Relaxed structures: P-62m Pd2Ge(10-11) on P63/mmc TiSe(10-10)

1 cell of Pd2Ge(10-11) on 2 of TiSe(10-10), with [1-210] along [1-210]; the film is strained by +2.4% and +0.1% in the plane and −1.5% along its normal. The learned potential PET-MAD placed the film on the substrate, for up to three pairs of terminations. DFT then relaxed up to 6 Å on each side of the interface, with the rest of the substrate held and the rest of the film rigid, and the same atoms of each slab alone.

The interface (12 Ge, 24 Pd, 16 Se and 16 Ti atoms), relaxed in r2SCAN+rVV10:
68
Lattice="-6.8294 0 0 -3.4147 -6.7532 0 0 0 35.84" pbc="T T F"
Se -6.831 -5.066 6.56
Se -3.416 -5.066 6.56
Ti -8.539 -6.558 7.841
Ti -5.125 -6.558 7.841
Ti -8.538 -3.575 7.839
Ti -5.123 -3.575 7.839
Se -6.83 -1.688 8.425
Se -3.416 -1.688 8.425
Se -8.541 -5.063 9.75
Se -5.126 -5.063 9.75
Ti -6.833 -3.335 10.546
Ti -3.418 -3.335 10.546
Ti -6.833 -0.042 10.543
Ti -3.418 -0.042 10.543
Se -5.124 -1.686 11.553
Se -1.709 -1.686 11.553
Se -6.843 -4.981 12.577
Se -3.434 -4.976 12.575
Ti -8.575 -6.711 13.407
Ti -5.116 -6.714 13.423
Ti -1.735 -3.34 13.745
Ti -5.128 -3.373 13.766
Se -6.834 -1.565 14.523
Se -3.448 -1.56 14.504
Se -8.575 -5.158 15.55
Se -5.201 -5.181 15.619
Ti -3.374 -3.321 16.285
Ti -6.953 -3.289 16.357
Ti -10.214 -6.732 16.751
Ti -7.164 -6.593 17.12
Se -1.827 -1.615 17.405
Se -5.14 -1.91 17.473
Pd -5.084 -4.7 18.19
Pd -8.291 -3.57 18.87
Pd -9.61 -5.975 19.079
Ge -7.043 -5.702 19.55
Ge -7.185 -1.358 19.926
Pd -4.543 -1.298 19.938
Ge -3.705 -3.924 20.304
Pd -6.147 -3.591 20.649
Pd -4.979 -6.158 20.986
Pd -2.22 -2.208 21.342
Pd -8.52 -5.012 21.634
Pd -6.217 -0.842 22.174
Ge -3.732 -0.528 22.324
Ge -7.182 -3.036 22.828
Pd -4.462 -3.033 22.865
Ge -3.732 -5.574 23.282
Pd -6.222 -5.258 23.421
Pd -1.642 -1.078 23.969
Pd -2.146 -3.938 24.282
Pd -5.022 -0.018 24.55
Pd -6.192 -2.543 25.068
Ge -3.728 -2.25 25.27
Ge -7.101 -4.783 25.733
Pd -4.48 -4.784 25.711
Ge -0.35 -0.527 26.172
Pd -2.89 -0.261 26.475
Pd -1.612 -2.818 26.794
Pd -8.964 -5.616 27.09
Pd -5.225 -1.562 27.635
Pd -6.138 -4.187 27.96
Ge -3.719 -3.897 28.135
Pd -4.45 -6.434 28.482
Ge -7.2 -6.337 28.81
Ge -7.237 -2.109 28.996
Pd -2.836 -1.782 29.064
Pd -8.453 -4.283 29.426

The strained slab of P-62m Pd2Ge(10-11) alone (12 Ge and 24 Pd atoms), relaxed in r2SCAN+rVV10:
36
Lattice="-6.8294 0 0 -3.4147 -6.7532 0 0 0 24" pbc="T T F"
Pd -2.272 -0.564 6.614
Pd -1.742 -3.369 6.935
Pd -9.71 -5.889 7.391
Ge -7.25 -5.595 7.409
Ge -7.062 -1.421 7.536
Pd -4.552 -1.348 7.845
Ge -3.812 -3.782 8.314
Pd -6.262 -3.542 8.497
Pd -5.172 -6.036 9
Pd -2.193 -2.035 9.277
Pd -8.524 -4.891 9.64
Pd -6.335 -0.73 9.955
Ge -3.834 -0.417 10.23
Ge -7.224 -2.91 10.735
Pd -4.538 -2.917 10.719
Ge -3.812 -5.492 11.173
Pd -6.298 -5.142 11.384
Pd -1.733 -0.973 11.881
Pd -2.237 -3.833 12.194
Pd -8.527 -6.667 12.462
Pd -6.282 -2.439 12.98
Ge -3.818 -2.145 13.183
Ge -7.191 -4.679 13.645
Pd -4.571 -4.679 13.623
Ge -0.44 -0.422 14.084
Pd -2.98 -0.156 14.387
Pd -1.702 -2.714 14.706
Pd -9.055 -5.511 15.002
Pd -5.315 -1.458 15.548
Pd -6.229 -4.082 15.873
Ge -3.81 -3.792 16.048
Pd -4.541 -6.33 16.395
Ge -7.29 -6.233 16.723
Ge -7.327 -2.005 16.908
Pd -2.927 -1.678 16.977
Pd -8.544 -4.178 17.339

The interface (12 Ge, 24 Pd, 16 Se and 16 Ti atoms), relaxed in r2SCAN+rVV10:
68
Lattice="-6.8294 0 0 -3.4147 -6.7532 0 0 0 36" pbc="T T F"
Se -6.831 -5.066 6.57
Se -3.416 -5.066 6.57
Ti -8.538 -3.575 7.85
Ti -5.123 -3.575 7.85
Ti -8.539 -6.558 7.851
Ti -5.125 -6.558 7.851
Se -6.83 -1.688 8.435
Se -3.416 -1.688 8.435
Se -8.541 -5.063 9.761
Se -5.126 -5.063 9.761
Ti -6.833 -3.335 10.557
Ti -3.418 -3.335 10.557
Ti -6.833 -0.042 10.554
Ti -3.418 -0.042 10.554
Se -5.124 -1.686 11.563
Se -1.709 -1.686 11.563
Se -6.823 -5.067 12.585
Se -3.405 -5.066 12.556
Ti -8.579 -6.751 13.593
Ti -5.055 -6.737 13.559
Ti -5.057 -3.41 13.576
Ti -1.755 -3.359 13.577
Se -6.803 -1.743 14.515
Se -3.428 -1.649 14.523
Se -8.543 -5.023 15.472
Se -5.107 -5.085 15.623
Ti -3.303 -3.333 16.449
Ti -6.638 -0.055 16.464
Ti -6.953 -3.375 16.601
Ti -7.173 -6.713 16.685
Se -1.755 -1.42 17.253
Se -5.107 -1.918 17.559
Pd -2.854 -5.637 18.787
Ge -7.022 -5.153 18.879
Pd -1.725 -3.182 18.879
Ge -0.538 -0.87 19.684
Pd -4.368 -0.657 19.759
Pd -6.082 -3.043 20.163
Ge -3.701 -3.753 20.312
Pd -5.266 -5.753 20.65
Pd -2.232 -1.862 21.246
Pd -8.32 -4.71 21.319
Pd -6.277 -0.439 21.881
Ge -3.77 -0.179 22.173
Ge -7.106 -2.725 22.491
Pd -4.527 -2.703 22.558
Ge -3.723 -5.217 23.073
Pd -6.201 -4.919 23.249
Pd -1.628 -0.699 23.745
Pd -2.155 -3.519 24.01
Pd -8.486 -6.379 24.326
Pd -6.226 -2.184 24.77
Ge -3.733 -1.83 24.988
Ge -7.143 -4.396 25.47
Pd -4.448 -4.388 25.464
Ge -0.338 -0.157 25.944
Pd -6.265 -6.576 26.201
Pd -1.624 -2.416 26.543
Pd -8.936 -5.284 26.912
Pd -5.071 -1.302 27.148
Pd -6.157 -3.76 27.672
Ge -3.703 -3.554 27.924
Pd -4.506 -5.979 28.281
Ge -7.014 -5.887 28.62
Ge -7.21 -1.719 28.744
Pd -2.84 -1.415 28.83
Pd -8.439 -3.911 29.233
Pd -5.64 -0.013 29.522

The strained slab of P-62m Pd2Ge(10-11) alone (12 Ge and 24 Pd atoms), relaxed in r2SCAN+rVV10:
36
Lattice="-6.8294 0 0 -3.4147 -6.7532 0 0 0 24" pbc="T T F"
Pd -1.611 -3.051 6.61
Pd -9.63 -5.563 7.027
Ge -7.193 -5.266 7.068
Ge -7.136 -1.029 7.284
Pd -4.421 -0.937 7.562
Ge -3.719 -3.467 7.952
Pd -6.136 -3.204 8.105
Pd -5.195 -5.838 8.424
Pd -2.121 -1.783 8.972
Pd -8.447 -4.577 9.297
Pd -6.261 -0.376 9.613
Ge -3.737 -0.125 9.908
Ge -7.094 -2.613 10.347
Pd -4.461 -2.623 10.351
Ge -3.716 -5.165 10.842
Pd -6.182 -4.854 10.994
Pd -1.603 -0.639 11.53
Pd -2.128 -3.482 11.818
Pd -8.46 -6.342 12.134
Pd -6.199 -2.147 12.578
Ge -3.707 -1.793 12.796
Ge -7.116 -4.359 13.278
Pd -4.421 -4.351 13.272
Ge -0.311 -0.12 13.752
Pd -6.238 -6.539 14.008
Pd -1.597 -2.379 14.351
Pd -8.909 -5.247 14.72
Pd -5.044 -1.265 14.956
Pd -6.13 -3.723 15.48
Ge -3.676 -3.518 15.732
Pd -4.479 -5.943 16.089
Ge -6.987 -5.85 16.428
Ge -7.184 -1.682 16.552
Pd -2.813 -1.378 16.637
Pd -8.412 -3.874 17.041
Pd -9.028 -6.729 17.33

The interface (12 Ge, 24 Pd, 16 Se and 16 Ti atoms), relaxed in r2SCAN+rVV10:
68
Lattice="-6.8294 0 0 -3.4147 -6.7532 0 0 0 35.84" pbc="T T F"
Se -6.831 -5.066 6.503
Se -3.416 -5.066 6.503
Ti -8.539 -6.558 7.784
Ti -5.125 -6.558 7.784
Ti -8.538 -3.575 7.783
Ti -5.123 -3.575 7.783
Se -6.83 -1.688 8.368
Se -3.416 -1.688 8.368
Se -8.541 -5.063 9.694
Se -5.126 -5.063 9.694
Ti -6.833 -3.335 10.49
Ti -3.418 -3.335 10.49
Ti -6.833 -0.042 10.487
Ti -3.418 -0.042 10.487
Se -5.124 -1.686 11.496
Se -1.709 -1.686 11.496
Se -6.828 -5.036 12.493
Se -3.416 -5.026 12.516
Ti -5.16 -6.745 13.439
Ti -8.5 -6.722 13.455
Ti -8.484 -3.392 13.581
Ti -5.164 -3.375 13.599
Se -3.414 -1.668 14.453
Se -6.829 -1.595 14.453
Se -5.119 -5.154 15.439
Se -8.527 -5.102 15.523
Ti -6.756 -3.359 16.24
Ti -3.549 -3.393 16.431
Ti -3.389 -0.066 16.474
Ti -3.456 -6.731 16.639
Se -1.675 -1.869 17.381
Se -5.153 -1.687 17.388
Pd -5.839 -4.739 18.449
Ge -3.327 -4.782 18.755
Ge -3.469 -0.097 19.157
Pd -0.757 -0.271 19.358
Pd -2.495 -2.534 19.815
Ge -6.784 -3.067 20.013
Pd -8.234 -5.135 20.319
Pd -5.217 -1.22 20.677
Pd -4.61 -4.082 20.932
Pd -5.959 -6.567 21.468
Ge -3.409 -6.317 21.718
Ge -3.388 -2.081 22.108
Pd -7.591 -1.997 22.15
Ge -6.83 -4.649 22.716
Pd -2.463 -4.291 22.827
Pd -4.737 -0.123 23.341
Pd -5.252 -2.939 23.534
Pd -4.747 -5.805 23.933
Pd -2.501 -1.635 24.409
Ge -6.829 -1.254 24.592
Ge -3.447 -3.863 25.047
Pd -7.508 -3.861 25.053
Ge -6.842 -6.383 25.605
Pd -9.337 -6.013 25.829
Pd -4.771 -1.867 26.185
Pd -5.191 -4.769 26.555
Pd -1.268 -0.793 26.781
Pd -2.467 -3.266 27.17
Ge -6.767 -3.025 27.549
Pd -7.563 -5.438 27.957
Ge -3.24 -5.347 28.249
Ge -3.424 -1.222 28.453
Pd -5.873 -0.86 28.565
Pd -4.688 -3.391 28.902
Pd -5.241 -6.238 29.194
Pd -1.328 -2.252 29.421

The strained slab of P-62m Pd2Ge(10-11) alone (12 Ge and 24 Pd atoms), relaxed in r2SCAN+rVV10:
36
Lattice="-6.8294 0 0 -3.4147 -6.7532 0 0 0 24" pbc="T T F"
Pd -5.807 -4.974 6.663
Ge -3.395 -4.946 6.952
Ge -3.329 -0.443 7.003
Pd -0.79 -0.529 7.254
Ge -6.881 -2.988 7.704
Pd -2.537 -2.73 7.765
Pd -8.12 -5.27 8.162
Pd -5.19 -1.271 8.491
Pd -4.782 -4.024 8.955
Pd -5.92 -6.615 9.367
Ge -3.381 -6.371 9.549
Pd -7.567 -2.06 10.034
Ge -3.404 -2.081 10.023
Ge -6.828 -4.651 10.557
Pd -2.47 -4.325 10.638
Pd -4.724 -0.134 11.196
Pd -5.245 -2.946 11.48
Pd -4.727 -5.825 11.812
Pd -2.481 -1.655 12.288
Ge -6.809 -1.275 12.472
Pd -7.487 -3.881 12.933
Ge -3.426 -3.884 12.927
Ge -6.821 -6.403 13.485
Pd -9.316 -6.033 13.708
Pd -4.75 -1.888 14.065
Pd -5.17 -4.79 14.435
Pd -1.248 -0.814 14.661
Pd -2.446 -3.286 15.05
Ge -6.747 -3.045 15.429
Pd -7.543 -5.458 15.837
Ge -3.22 -5.368 16.129
Ge -3.404 -1.243 16.333
Pd -5.853 -0.88 16.445
Pd -4.667 -3.411 16.782
Pd -5.221 -6.259 17.074
Pd -1.308 -2.272 17.3
